Relaxed structures from a DFT study of the step Ge-H* + MoO2Cl2 → Ge-MoO2Cl* + HCl on Ge(100)-(2×1), with one H on each dimer atom

They can include metastable forms, forms that only their symmetry keeps from distorting, and reference structures, such as a clean host or a free molecule. Many lattices were held, and may come from another functional. Learned potentials proposed many of the starting structures, and made any amorphous part.

A slab (1 Cl, 56 Ge, 23 H, 1 Mo and 2 O atoms), relaxed in r2SCAN+rVV10 with the first 32 atoms held:
83
Lattice="11.3135 0 0 0 11.3135 0 0 0 23" pbc="T T F"
H 3.677 0.849 4.757
H 9.331 0.846 4.75
H 4.808 1.98 4.757
H 10.467 1.982 4.75
H 0.846 3.674 4.75
H 6.505 3.677 4.757
H 1.982 4.811 4.75
H 7.637 4.808 4.757
H 3.674 6.503 4.75
H 9.334 6.505 4.757
H 4.811 7.639 4.75
H 10.465 7.637 4.757
H 0.849 9.334 4.757
H 6.503 9.331 4.75
H 1.98 10.465 4.757
H 7.639 10.467 4.75
Ge 2.828 0 5.687
Ge 8.485 0 5.687
Ge 0 2.828 5.687
Ge 5.657 2.828 5.687
Ge 2.828 5.657 5.687
Ge 8.485 5.657 5.687
Ge 0 8.485 5.687
Ge 5.657 8.485 5.687
Ge 1.414 1.414 7.102
Ge 7.071 1.414 7.102
Ge 4.243 4.243 7.102
Ge 9.899 4.243 7.102
Ge 1.414 7.071 7.102
Ge 7.071 7.071 7.102
Ge 4.243 9.899 7.102
Ge 9.899 9.899 7.102
Ge 11.29 0.024 8.514
Ge 8.508 2.807 8.512
Ge 2.806 2.851 8.514
Ge 0.024 5.63 8.508
Ge 5.634 5.68 8.515
Ge 2.857 8.461 8.507
Ge 8.459 8.51 8.512
Ge 5.675 11.293 8.511
Ge 4.241 1.414 9.845
Ge 7.068 4.24 9.844
Ge 9.901 7.069 9.831
Ge 1.429 9.903 9.83
Ge 9.896 1.417 10.014
Ge 1.412 4.242 10.014
Ge 4.24 7.071 10.016
Ge 7.065 9.902 10.011
Ge 2.829 0.001 11.215
Ge 5.66 2.821 11.213
Ge 8.495 5.655 11.205
Ge 0.02 8.476 11.18
Ge 8.473 0.004 11.473
Ge 11.311 2.83 11.479
Ge 2.825 5.656 11.478
Ge 5.644 8.498 11.481
Ge 9.994 9.812 12.708
Ge 1.485 1.329 12.771
Ge 6.984 1.49 12.787
Ge 4.322 4.159 12.761
Ge 9.809 4.321 12.777
Ge 7.137 6.984 12.754
Ge 1.334 7.161 12.771
Ge 4.155 9.989 12.79
Ge 5.115 0.543 14.048
Ge 3.347 2.304 14.028
Ge 7.951 3.354 14.04
Ge 6.184 5.12 14.031
Ge 10.789 6.181 14.04
Ge 9.034 7.968 14.016
Ge 2.287 9.023 14.045
Ge 0.506 10.778 14.027
H 5.467 0.19 15.501
H 2.966 2.695 15.475
H 8.334 2.984 15.484
H 5.792 5.497 15.475
H 11.15 5.83 15.5
H 2.655 8.632 15.493
H 0.09 11.152 15.466
O 8.204 10.702 15.77
Mo 8.024 9.056 16.112
Cl 5.857 8.444 16.379
O 9.015 8.635 17.407

A slab (1 Cl, 56 Ge, 23 H, 1 Mo and 2 O atoms), relaxed in rev-vdW-DF2 with the first 32 atoms held:
83
Lattice="11.3135 0 0 0 11.3135 0 0 0 23" pbc="T T F"
H 3.677 0.849 4.757
H 9.331 0.846 4.75
H 4.808 1.98 4.757
H 10.467 1.982 4.75
H 0.846 3.674 4.75
H 6.505 3.677 4.757
H 1.982 4.811 4.75
H 7.637 4.808 4.757
H 3.674 6.503 4.75
H 9.334 6.505 4.757
H 4.811 7.639 4.75
H 10.465 7.637 4.757
H 0.849 9.334 4.757
H 6.503 9.331 4.75
H 1.98 10.465 4.757
H 7.639 10.467 4.75
Ge 2.828 0 5.687
Ge 8.485 0 5.687
Ge 0 2.828 5.687
Ge 5.657 2.828 5.687
Ge 2.828 5.657 5.687
Ge 8.485 5.657 5.687
Ge 0 8.485 5.687
Ge 5.657 8.485 5.687
Ge 1.414 1.414 7.102
Ge 7.071 1.414 7.102
Ge 4.243 4.243 7.102
Ge 9.899 4.243 7.102
Ge 1.414 7.071 7.102
Ge 7.071 7.071 7.102
Ge 4.243 9.899 7.102
Ge 9.899 9.899 7.102
Ge 0.021 5.633 8.548
Ge 2.857 8.462 8.548
Ge 11.291 0.022 8.556
Ge 2.807 2.85 8.555
Ge 8.506 2.809 8.554
Ge 5.636 5.679 8.557
Ge 8.461 8.508 8.555
Ge 5.671 11.297 8.551
Ge 4.241 1.416 9.932
Ge 7.069 4.241 9.932
Ge 9.903 7.069 9.919
Ge 1.431 9.905 9.915
Ge 9.893 1.414 10.088
Ge 1.411 4.245 10.082
Ge 4.242 7.073 10.09
Ge 7.062 9.904 10.08
Ge 2.828 0.002 11.343
Ge 5.663 2.82 11.34
Ge 8.494 5.659 11.337
Ge 0.024 8.475 11.308
Ge 8.466 0.003 11.584
Ge 11.309 2.833 11.581
Ge 2.824 5.658 11.582
Ge 5.646 8.503 11.593
Ge 1.47 1.336 12.921
Ge 4.316 4.168 12.909
Ge 9.811 4.31 12.934
Ge 7.135 6.996 12.919
Ge 1.344 7.155 12.929
Ge 9.977 9.804 12.864
Ge 6.986 1.484 12.952
Ge 4.162 9.99 12.952
Ge 5.115 0.543 14.249
Ge 3.331 2.317 14.219
Ge 7.962 3.341 14.241
Ge 6.179 5.123 14.227
Ge 10.799 6.168 14.234
Ge 9.029 7.973 14.234
Ge 2.293 9.019 14.245
Ge 0.485 10.788 14.22
H 5.475 0.175 15.711
H 2.931 2.73 15.678
H 8.364 2.958 15.691
H 5.756 5.509 15.685
H 11.179 5.8 15.709
H 2.678 8.607 15.707
H 0.057 11.188 15.672
O 8.234 10.719 16.004
Mo 8.05 9.06 16.349
Cl 5.881 8.427 16.608
O 9.07 8.611 17.629

A slab (1 Cl, 56 Ge, 23 H, 1 Mo and 2 O atoms), relaxed in PBEsol with the first 32 atoms held:
83
Lattice="11.3135 0 0 0 11.3135 0 0 0 23" pbc="T T F"
H 3.677 0.849 4.757
H 9.331 0.846 4.75
H 4.808 1.98 4.757
H 10.467 1.982 4.75
H 0.846 3.674 4.75
H 6.505 3.677 4.757
H 1.982 4.811 4.75
H 7.637 4.808 4.757
H 3.674 6.503 4.75
H 9.334 6.505 4.757
H 4.811 7.639 4.75
H 10.465 7.637 4.757
H 0.849 9.334 4.757
H 6.503 9.331 4.75
H 1.98 10.465 4.757
H 7.639 10.467 4.75
Ge 2.828 0 5.687
Ge 8.485 0 5.687
Ge 0 2.828 5.687
Ge 5.657 2.828 5.687
Ge 2.828 5.657 5.687
Ge 8.485 5.657 5.687
Ge 0 8.485 5.687
Ge 5.657 8.485 5.687
Ge 1.414 1.414 7.102
Ge 7.071 1.414 7.102
Ge 4.243 4.243 7.102
Ge 9.899 4.243 7.102
Ge 1.414 7.071 7.102
Ge 7.071 7.071 7.102
Ge 4.243 9.899 7.102
Ge 9.899 9.899 7.102
Ge 11.29 0.024 8.524
Ge 8.509 2.807 8.524
Ge 2.806 2.851 8.523
Ge 0.025 5.63 8.52
Ge 5.634 5.681 8.525
Ge 2.854 8.462 8.521
Ge 8.461 8.508 8.522
Ge 5.678 11.291 8.522
Ge 4.242 1.413 9.864
Ge 7.068 4.243 9.869
Ge 9.901 7.069 9.856
Ge 1.422 9.903 9.858
Ge 9.899 1.416 10.035
Ge 1.414 4.242 10.032
Ge 4.241 7.069 10.036
Ge 7.068 9.9 10.03
Ge 2.828 0.001 11.247
Ge 5.659 2.821 11.245
Ge 8.497 5.656 11.246
Ge 0.013 8.476 11.226
Ge 8.477 0.003 11.502
Ge 0.003 2.828 11.508
Ge 2.825 5.655 11.509
Ge 5.65 8.494 11.509
Ge 1.49 1.329 12.815
Ge 6.987 1.491 12.821
Ge 4.321 4.155 12.805
Ge 9.814 4.316 12.819
Ge 7.143 6.987 12.807
Ge 1.335 7.156 12.815
Ge 9.985 9.811 12.771
Ge 4.158 9.985 12.821
Ge 5.126 0.53 14.09
Ge 3.36 2.291 14.085
Ge 7.953 3.352 14.084
Ge 6.188 5.114 14.079
Ge 10.783 6.183 14.086
Ge 9.03 7.97 14.095
Ge 2.292 9.022 14.091
Ge 0.512 10.777 14.08
H 5.506 0.149 15.54
H 2.977 2.682 15.545
H 8.336 2.977 15.535
H 5.792 5.499 15.537
H 0.101 11.157 15.534
H 11.149 5.826 15.559
H 2.676 8.632 15.551
O 8.335 10.518 16.191
Mo 8.123 8.845 16.331
Cl 5.97 8.248 16.641
O 9.166 8.244 17.512
